Relaxed surfaces of Ta3GaAsGe4 (C2)

Miller indices refer to the conventional cell with roughly a = 5.0 Å, b = 8.6 Å, c = 6.8 Å, beta = 89.7°. A slab's termination, or an adsorbate's site, needn't be the most stable one. Unless it was free, the lattice is the bulk crystal's, which may come from another functional.

A (201) slab (4 As, 4 Ga, 16 Ge and 12 Ta atoms), relaxed in RPBE:
36
Lattice="8.4681 0 0 3.9623 7.4839 0 0 0 22.7624" pbc="T T F"
Ge 1.783 1.817 7.444
Ge 8.683 4.247 7.427
Ga 3.3 4.009 7.459
As 5.172 1.131 7.564
Ta 7.143 6.814 7.826
Ge 4.443 7.046 7.857
Ge 6.036 4.432 7.986
Ta 10.303 6.276 7.988
Ta 7.552 1.962 8.306
Ge 3.041 1.075 9.809
Ta 10.058 3.457 9.935
Ge 8.622 5.916 9.939
Ta 4.875 3.013 9.961
As 3.416 5.391 9.995
Ga 6.357 0.457 10.258
Ta 5.985 6.083 10.407
Ge 8.941 0.992 10.513
Ge 7.438 3.58 10.555
Ge 3.226 2.649 12.25
Ge 10.11 5.189 12.208
Ta 4.616 0.16 12.355
Ga 4.908 4.683 12.505
As 6.429 2.106 12.768
Ta 8.993 2.815 12.827
Ge 7.491 5.235 12.823
Ta 11.81 7.189 12.802
Ge 1.95 0.418 12.953
Ta 3.018 4.331 14.456
Ta 6.387 3.918 14.775
Ge 10.013 6.826 14.777
Ge 4.486 1.973 14.905
Ta 7.39 6.963 14.937
As 4.866 6.045 15.199
Ga 7.705 1.563 15.303
Ge 1.884 1.878 15.319
Ge 8.938 4.401 15.336

A (201) slab with H added as an adsorbate (4 As, 4 Ga, 16 Ge, 1 H and 12 Ta atoms), relaxed in RPBE with the first 18 atoms held:
37
Lattice="8.4681 0 0 3.9623 7.4839 0 0 0 22.7624" pbc="T T F"
Ge 1.783 1.817 6.194
Ga 3.3 4.009 6.209
Ge 8.683 4.247 6.177
As 5.172 1.131 6.314
Ta 7.143 6.814 6.576
Ge 4.443 7.046 6.607
Ge 6.036 4.432 6.736
Ta 10.303 6.276 6.738
Ta 7.552 1.962 7.056
Ge 3.041 1.075 8.559
Ta 4.875 3.013 8.711
Ta 10.058 3.457 8.685
As 3.416 5.391 8.745
Ge 8.622 5.916 8.689
Ga 6.357 0.457 9.008
Ta 5.985 6.083 9.157
Ge 8.941 0.992 9.263
Ge 7.438 3.58 9.305
Ge 10.098 5.187 10.948
Ta 4.6 0.171 11.022
Ge 3.212 2.642 10.994
Ga 4.91 4.678 11.259
As 6.406 2.097 11.518
Ta 8.977 2.81 11.568
Ge 7.511 5.253 11.612
Ta 11.799 7.174 11.562
Ge 1.966 0.382 11.703
Ta 3.003 4.324 13.19
Ta 6.37 3.915 13.53
Ge 9.952 6.822 13.476
Ge 4.469 1.953 13.625
Ta 7.34 6.966 13.872
Ga 7.676 1.536 14.009
Ge 1.854 1.887 14.032
As 4.83 6.027 13.98
Ge 8.933 4.381 14.106
H 7.745 7.347 15.584

A (201) slab with H added as an adsorbate (4 As, 4 Ga, 16 Ge, 1 H and 12 Ta atoms), relaxed in RPBE with the first 18 atoms held:
37
Lattice="8.4681 0 0 3.9623 7.4839 0 0 0 22.7624" pbc="T T F"
Ge 1.783 1.817 6.194
Ga 3.3 4.009 6.209
Ge 8.683 4.247 6.177
As 5.172 1.131 6.314
Ta 7.143 6.814 6.576
Ge 4.443 7.046 6.607
Ge 6.036 4.432 6.736
Ta 10.303 6.276 6.738
Ta 7.552 1.962 7.056
Ge 3.041 1.075 8.559
Ta 4.875 3.013 8.711
Ta 10.058 3.457 8.685
As 3.416 5.391 8.745
Ge 8.622 5.916 8.689
Ga 6.357 0.457 9.008
Ta 5.985 6.083 9.157
Ge 8.941 0.992 9.263
Ge 7.438 3.58 9.305
Ge 3.228 2.633 10.997
Ge 10.114 5.172 10.953
Ta 4.618 0.157 11.104
Ga 4.924 4.667 11.251
As 6.422 2.106 11.507
Ta 11.775 7.21 11.532
Ta 8.994 2.785 11.561
Ge 7.505 5.24 11.608
Ge 1.945 0.377 11.692
Ta 3.026 4.296 13.177
Ge 4.507 1.987 13.628
Ta 6.435 4.037 13.622
Ge 9.958 6.774 13.551
As 4.707 6.163 13.789
Ta 7.321 6.934 13.765
Ga 7.634 1.52 14.026
Ge 1.89 1.816 14.082
Ge 9.042 4.181 14.111
H 6.932 5.396 14.936

A (201) slab with H added as an adsorbate (4 As, 4 Ga, 16 Ge, 1 H and 12 Ta atoms), relaxed in RPBE with the first 18 atoms held:
37
Lattice="8.4681 0 0 3.9623 7.4839 0 0 0 22.7624" pbc="T T F"
Ge 1.783 1.817 6.194
Ga 3.3 4.009 6.209
Ge 8.683 4.247 6.177
As 5.172 1.131 6.314
Ta 7.143 6.814 6.576
Ge 4.443 7.046 6.607
Ge 6.036 4.432 6.736
Ta 10.303 6.276 6.738
Ta 7.552 1.962 7.056
Ge 3.041 1.075 8.559
Ta 4.875 3.013 8.711
Ta 10.058 3.457 8.685
As 3.416 5.391 8.745
Ge 8.622 5.916 8.689
Ga 6.357 0.457 9.008
Ta 5.985 6.083 9.157
Ge 8.941 0.992 9.263
Ge 7.438 3.58 9.305
Ge 10.093 5.183 10.946
Ge 3.207 2.65 10.998
Ta 4.603 0.159 11.087
Ga 4.9 4.683 11.242
As 6.396 2.124 11.485
Ta 11.8 7.171 11.509
Ta 8.979 2.819 11.603
Ge 7.484 5.234 11.58
Ge 1.942 0.412 11.718
Ta 3.03 4.344 13.187
Ge 10.004 6.843 13.505
Ge 4.466 1.975 13.595
Ta 6.402 3.885 13.559
Ta 7.385 6.97 13.69
Ga 7.9 1.371 13.857
As 4.89 6.019 13.978
Ge 1.925 1.931 14.124
Ge 8.967 4.442 14.065
H 6.924 2.545 14.812

A (201) slab with N added as an adsorbate (4 As, 4 Ga, 16 Ge, 1 N and 12 Ta atoms), relaxed in RPBE with the first 18 atoms held:
37
Lattice="8.4681 0 0 3.9623 7.4839 0 0 0 22.7624" pbc="T T F"
Ge 1.783 1.817 6.194
Ga 3.3 4.009 6.209
Ge 8.683 4.247 6.177
As 5.172 1.131 6.314
Ta 7.143 6.814 6.576
Ge 4.443 7.046 6.607
Ge 6.036 4.432 6.736
Ta 10.303 6.276 6.738
Ta 7.552 1.962 7.056
Ge 3.041 1.075 8.559
Ta 4.875 3.013 8.711
Ta 10.058 3.457 8.685
As 3.416 5.391 8.745
Ge 8.622 5.916 8.689
Ga 6.357 0.457 9.008
Ta 5.985 6.083 9.157
Ge 8.941 0.992 9.263
Ge 7.438 3.58 9.305
Ge 3.208 2.638 10.989
Ge 10.116 5.179 10.96
Ta 4.612 0.167 11.085
Ga 4.899 4.661 11.236
As 6.414 2.1 11.483
Ta 11.811 7.205 11.501
Ta 8.982 2.817 11.608
Ge 7.473 5.251 11.568
Ge 1.955 0.385 11.712
Ta 3.057 4.282 13.201
Ge 10.036 6.816 13.498
Ta 6.39 3.976 13.579
Ge 4.529 1.956 13.697
As 4.71 6.206 13.775
Ta 7.409 6.876 13.797
Ga 7.709 1.473 13.975
Ge 1.947 1.804 14.098
Ge 9.116 4.242 14.177
N 7.491 5.11 14.838
